Relaxed surfaces of OsTa3Mo2 (P-3m1)

Miller indices refer to the conventional cell with roughly a = 4.5 Å, c = 5.5 Å. A slab's termination, or an adsorbate's site, needn't be the most stable one. Unless it was free, the lattice is the bulk crystal's, which may come from another functional.

A (11-20) slab (8 Mo, 4 Os and 12 Ta atoms), relaxed in RPBE:
24
Lattice="5.5877 0 0 0 7.9083 0 0 0 21.7488" pbc="T T F"
Ta 2.794 0 7.513
Ta 0.937 2.613 7.526
Mo 3.723 2.637 7.485
Mo 1.865 5.272 7.485
Ta 4.651 5.295 7.526
Os 0 0 7.607
Mo 1.864 1.327 9.738
Ta 4.65 1.321 9.717
Os 0 3.954 9.735
Ta 2.794 3.954 9.713
Ta 0.938 6.588 9.717
Mo 3.724 6.581 9.738
Os 0 0 12.014
Ta 2.794 0 12.036
Ta 0.938 2.634 12.031
Mo 3.724 2.627 12.011
Mo 1.864 5.282 12.011
Ta 4.65 5.275 12.031
Os 0 3.954 14.142
Ta 4.651 1.341 14.223
Ta 2.794 3.954 14.235
Ta 0.937 6.568 14.223
Mo 1.865 1.317 14.264
Mo 3.723 6.591 14.264

A (11-20) slab with CO added as an adsorbate (1 C, 16 Mo, 1 O, 8 Os and 24 Ta atoms), relaxed in RPBE with the first 24 atoms held:
50
Lattice="5.5877 7.9083 0 -5.5877 7.9083 0 0 0 21.7488" pbc="T T F"
Mo -3.723 5.272 6.235
Mo 1.865 5.272 6.235
Mo -1.865 10.545 6.235
Mo 3.723 10.545 6.235
Ta 0.937 2.613 6.276
Ta -0.937 5.295 6.276
Ta -2.794 7.908 6.263
Ta 2.794 7.908 6.263
Ta 0.937 10.522 6.276
Ta -0.937 13.203 6.276
Os 0 0 6.357
Os 0 7.908 6.357
Ta -2.794 3.954 8.463
Os 0 3.954 8.485
Ta 2.794 3.954 8.463
Ta -4.65 6.588 8.467
Mo -1.864 6.581 8.488
Ta 0.938 6.588 8.467
Mo 3.724 6.581 8.488
Mo -3.724 9.236 8.488
Ta -0.938 9.229 8.467
Mo 1.864 9.236 8.488
Ta 4.65 9.229 8.467
Os 0 11.862 8.485
Ta -0.926 5.246 10.739
Ta 0.927 2.638 10.765
Mo -3.712 5.281 10.77
Mo 1.874 5.287 10.761
Os -5.575 7.918 10.774
Ta -2.794 7.912 10.773
Os -0.012 7.898 10.78
Ta 2.796 7.913 10.785
Mo -1.867 10.533 10.779
Ta 0.92 10.532 10.789
Mo 3.715 10.525 10.754
Ta -0.927 13.189 10.776
Os -0.023 3.972 12.865
Os -0.003 11.895 12.9
Ta -0.919 1.344 12.983
Ta 2.79 3.999 12.962
Mo -1.852 6.598 13.045
Ta 0.924 6.583 12.973
Mo 3.735 6.61 13.015
Mo -3.755 9.191 13.024
Mo 1.858 9.237 13.017
Ta 2.769 11.848 13
Ta 0.929 14.476 13.032
Ta -0.918 9.295 13.098
C -2.455 7.96 14.342
O -2.371 9.149 14.892

A (11-20) slab with CO added as an adsorbate (1 C, 16 Mo, 1 O, 8 Os and 24 Ta atoms), relaxed in RPBE with the first 24 atoms held:
50
Lattice="5.5877 7.9083 0 -5.5877 7.9083 0 0 0 21.7488" pbc="T T F"
Mo -3.723 5.272 6.235
Mo 1.865 5.272 6.235
Mo -1.865 10.545 6.235
Mo 3.723 10.545 6.235
Ta 0.937 2.613 6.276
Ta -0.937 5.295 6.276
Ta -2.794 7.908 6.263
Ta 2.794 7.908 6.263
Ta 0.937 10.522 6.276
Ta -0.937 13.203 6.276
Os 0 0 6.357
Os 0 7.908 6.357
Ta -2.794 3.954 8.463
Os 0 3.954 8.485
Ta 2.794 3.954 8.463
Ta -4.65 6.588 8.467
Mo -1.864 6.581 8.488
Ta 0.938 6.588 8.467
Mo 3.724 6.581 8.488
Mo -3.724 9.236 8.488
Ta -0.938 9.229 8.467
Mo 1.864 9.236 8.488
Ta 4.65 9.229 8.467
Os 0 11.862 8.485
Mo -3.728 5.277 10.75
Ta 0.918 2.643 10.773
Ta -0.938 5.272 10.784
Mo 1.866 5.282 10.764
Os -5.571 7.921 10.781
Ta -2.795 7.884 10.775
Os 0.002 7.91 10.769
Ta 2.799 7.909 10.786
Mo -1.875 10.532 10.775
Ta 0.937 10.543 10.775
Mo 3.72 10.535 10.752
Ta -0.937 13.188 10.775
Os -0.019 3.941 12.883
Os 0.003 11.865 12.886
Ta -0.949 1.343 12.997
Ta 2.794 3.975 12.992
Mo -1.886 6.58 12.998
Ta 0.936 6.574 12.973
Mo 3.727 6.601 13.018
Ta -0.924 9.244 12.977
Mo 1.866 9.229 13.016
Ta 2.787 11.865 12.983
Ta 0.925 14.46 12.994
Mo -3.726 9.227 13.1
C -2.889 9.807 14.832
O -2.49 10.085 15.911

A (11-20) slab with CO added as an adsorbate (1 C, 16 Mo, 1 O, 8 Os and 24 Ta atoms), relaxed in RPBE with the first 24 atoms held:
50
Lattice="5.5877 7.9083 0 -5.5877 7.9083 0 0 0 21.7488" pbc="T T F"
Mo -3.723 5.272 6.235
Mo 1.865 5.272 6.235
Mo -1.865 10.545 6.235
Mo 3.723 10.545 6.235
Ta 0.937 2.613 6.276
Ta -0.937 5.295 6.276
Ta -2.794 7.908 6.263
Ta 2.794 7.908 6.263
Ta 0.937 10.522 6.276
Ta -0.937 13.203 6.276
Os 0 0 6.357
Os 0 7.908 6.357
Ta -2.794 3.954 8.463
Os 0 3.954 8.485
Ta 2.794 3.954 8.463
Ta -4.65 6.588 8.467
Mo -1.864 6.581 8.488
Ta 0.938 6.588 8.467
Mo 3.724 6.581 8.488
Mo -3.724 9.236 8.488
Ta -0.938 9.229 8.467
Mo 1.864 9.236 8.488
Ta 4.65 9.229 8.467
Os 0 11.862 8.485
Mo -3.719 5.271 10.745
Mo 3.717 10.544 10.746
Ta 0.931 2.645 10.783
Ta -0.926 5.278 10.779
Mo 1.873 5.283 10.756
Os -5.579 7.913 10.771
Ta -2.782 7.899 10.789
Os 0.003 7.909 10.755
Ta 2.796 7.908 10.796
Mo -1.885 10.532 10.783
Ta 0.927 10.539 10.772
Ta -0.938 13.189 10.787
Os 0.015 3.968 12.883
Os -0.001 11.845 12.891
Ta -0.973 1.405 12.998
Ta -2.796 3.956 12.964
Ta 2.814 3.991 13.008
Mo -1.831 6.609 12.99
Ta 0.946 6.581 12.98
Mo 3.7 6.579 13.032
Mo 1.821 9.221 13.005
Ta -0.907 9.255 13.004
Ta 0.971 14.416 12.99
Mo -3.719 9.228 13.115
C -4.949 8.341 14.35
O 5.169 7.61 14.649

A (10-12) slab (8 Mo, 4 Os and 12 Ta atoms), relaxed in RPBE:
24
Lattice="4.5658 0 0 0 9.6831 0 0 0 21.7483" pbc="T T F"
Mo 0 0.004 7.499
Ta 2.283 1.64 7.518
Ta 2.283 4.803 7.514
Mo 0 6.446 7.484
Ta 2.283 8.066 7.527
Os 0 3.216 7.603
Ta 0 1.601 9.719
Mo 2.283 3.219 9.747
Ta 0 4.842 9.716
Mo 2.283 6.461 9.744
Ta 0 8.067 9.712
Os 2.283 9.677 9.722
Ta 2.283 1.602 12.032
Mo 0 3.225 12.001
Ta 2.283 4.843 12.029
Os 0 6.45 12.026
Ta 2.283 8.061 12.037
Mo 0 9.666 12.004
Os 2.283 3.228 14.145
Ta 0 1.641 14.234
Ta 0 4.804 14.231
Mo 2.283 6.44 14.249
Ta 0 8.062 14.221
Mo 2.283 9.681 14.264

A (10-12) slab with CO added as an adsorbate (1 C, 16 Mo, 1 O, 8 Os and 24 Ta atoms), relaxed in RPBE with the first 24 atoms held:
50
Lattice="9.1317 0 0 0 9.6831 0 0 0 21.7483" pbc="T T F"
Mo 0 0.004 6.249
Mo 4.566 0.004 6.249
Mo 0 6.446 6.234
Mo 4.566 6.446 6.234
Ta 2.283 1.64 6.268
Ta 6.849 1.64 6.268
Ta 2.283 4.803 6.264
Ta 6.849 4.803 6.264
Ta 2.283 8.066 6.277
Ta 6.849 8.066 6.277
Os 0 3.216 6.353
Os 4.566 3.216 6.353
Ta 0 1.601 8.469
Ta 4.566 1.601 8.469
Mo 2.283 3.219 8.497
Mo 6.849 3.219 8.497
Ta 0 4.842 8.466
Ta 4.566 4.842 8.466
Mo 2.283 6.461 8.494
Mo 6.849 6.461 8.494
Ta 0 8.067 8.462
Ta 4.566 8.067 8.462
Os 2.283 9.677 8.472
Os 6.849 9.677 8.472
Mo 4.57 3.221 10.742
Mo 9.131 3.237 10.74
Ta 2.291 1.614 10.785
Ta 6.85 1.598 10.791
Ta 2.293 4.841 10.78
Ta 6.838 4.841 10.773
Os 9.126 6.447 10.761
Os 4.567 6.459 10.766
Ta 2.288 8.05 10.792
Ta 6.845 8.066 10.79
Mo 0.009 9.672 10.772
Mo 4.554 9.672 10.776
Os 2.303 3.233 12.893
Os 6.825 3.244 12.9
Ta 0.005 1.709 13.002
Ta 4.604 1.658 13.009
Ta 0.001 4.815 12.952
Ta 4.566 4.812 12.982
Mo 2.313 6.434 12.982
Mo 6.803 6.413 12.99
Ta 9.114 7.996 12.974
Ta 4.605 8.054 12.991
Mo 6.829 9.677 13.036
Mo 2.295 9.682 13.121
C 0.775 9.673 14.348
O 8.618 9.651 14.641

A (10-12) slab with CO added as an adsorbate (1 C, 16 Mo, 1 O, 8 Os and 24 Ta atoms), relaxed in RPBE with the first 24 atoms held:
50
Lattice="9.1317 0 0 0 9.6831 0 0 0 21.7483" pbc="T T F"
Mo 0 0.004 6.249
Mo 4.566 0.004 6.249
Mo 0 6.446 6.234
Mo 4.566 6.446 6.234
Ta 2.283 1.64 6.268
Ta 6.849 1.64 6.268
Ta 2.283 4.803 6.264
Ta 6.849 4.803 6.264
Ta 2.283 8.066 6.277
Ta 6.849 8.066 6.277
Os 0 3.216 6.353
Os 4.566 3.216 6.353
Ta 0 1.601 8.469
Ta 4.566 1.601 8.469
Mo 2.283 3.219 8.497
Mo 6.849 3.219 8.497
Ta 0 4.842 8.466
Ta 4.566 4.842 8.466
Mo 2.283 6.461 8.494
Mo 6.849 6.461 8.494
Ta 0 8.067 8.462
Ta 4.566 8.067 8.462
Os 2.283 9.677 8.472
Os 6.849 9.677 8.472
Mo 4.564 3.213 10.744
Mo 9.129 3.257 10.712
Ta 2.271 1.605 10.794
Ta 6.853 1.603 10.791
Ta 2.294 4.84 10.777
Ta 6.847 4.842 10.769
Os 4.575 6.453 10.766
Os 9.129 6.455 10.764
Ta 2.287 8.056 10.8
Ta 6.862 8.065 10.786
Mo 0.008 9.673 10.75
Mo 4.56 9.666 10.774
Os 2.305 3.225 12.889
Os 6.826 3.216 12.901
Ta 9.129 4.799 12.936
Ta 4.553 1.614 12.998
Ta 9.121 1.678 13.048
Ta 4.573 4.792 12.974
Mo 2.343 6.425 12.975
Mo 6.846 6.421 12.992
Ta 4.623 8.04 12.979
Ta 9.108 8.015 13.014
Mo 6.851 9.681 13.035
Mo 2.3 9.633 13.09
C 0.388 0.175 14.369
O 0.931 8.823 14.928

A (10-12) slab with CO added as an adsorbate (1 C, 16 Mo, 1 O, 8 Os and 24 Ta atoms), relaxed in RPBE with the first 24 atoms held:
50
Lattice="9.1317 0 0 0 9.6831 0 0 0 21.7483" pbc="T T F"
Mo 0 0.004 6.249
Mo 4.566 0.004 6.249
Mo 0 6.446 6.234
Mo 4.566 6.446 6.234
Ta 2.283 1.64 6.268
Ta 6.849 1.64 6.268
Ta 2.283 4.803 6.264
Ta 6.849 4.803 6.264
Ta 2.283 8.066 6.277
Ta 6.849 8.066 6.277
Os 0 3.216 6.353
Os 4.566 3.216 6.353
Ta 0 1.601 8.469
Ta 4.566 1.601 8.469
Mo 2.283 3.219 8.497
Mo 6.849 3.219 8.497
Ta 0 4.842 8.466
Ta 4.566 4.842 8.466
Mo 2.283 6.461 8.494
Mo 6.849 6.461 8.494
Ta 0 8.067 8.462
Ta 4.566 8.067 8.462
Os 2.283 9.677 8.472
Os 6.849 9.677 8.472
Mo 9.126 3.223 10.741
Ta 2.278 4.813 10.74
Ta 2.275 1.604 10.777
Ta 6.861 1.606 10.775
Mo 4.576 3.228 10.752
Ta 6.849 4.852 10.771
Os 0.009 6.441 10.784
Os 4.549 6.448 10.797
Ta 2.28 8.066 10.776
Ta 6.843 8.065 10.792
Mo 0.005 9.665 10.757
Mo 4.566 9.669 10.773
Os 6.864 3.24 12.894
Os 2.272 3.268 12.872
Mo 6.893 0.031 13.037
Ta 0.023 1.64 12.99
Ta 4.587 1.672 12.959
Ta 4.578 4.823 12.987
Ta 9.108 4.805 12.997
Mo 6.851 6.458 13.003
Ta 9.109 8.063 12.996
Mo 2.263 9.677 13.046
Mo 2.271 6.48 13.053
Ta 4.626 8.098 13.052
C 2.698 7.836 14.4
O 3.341 8.801 14.959
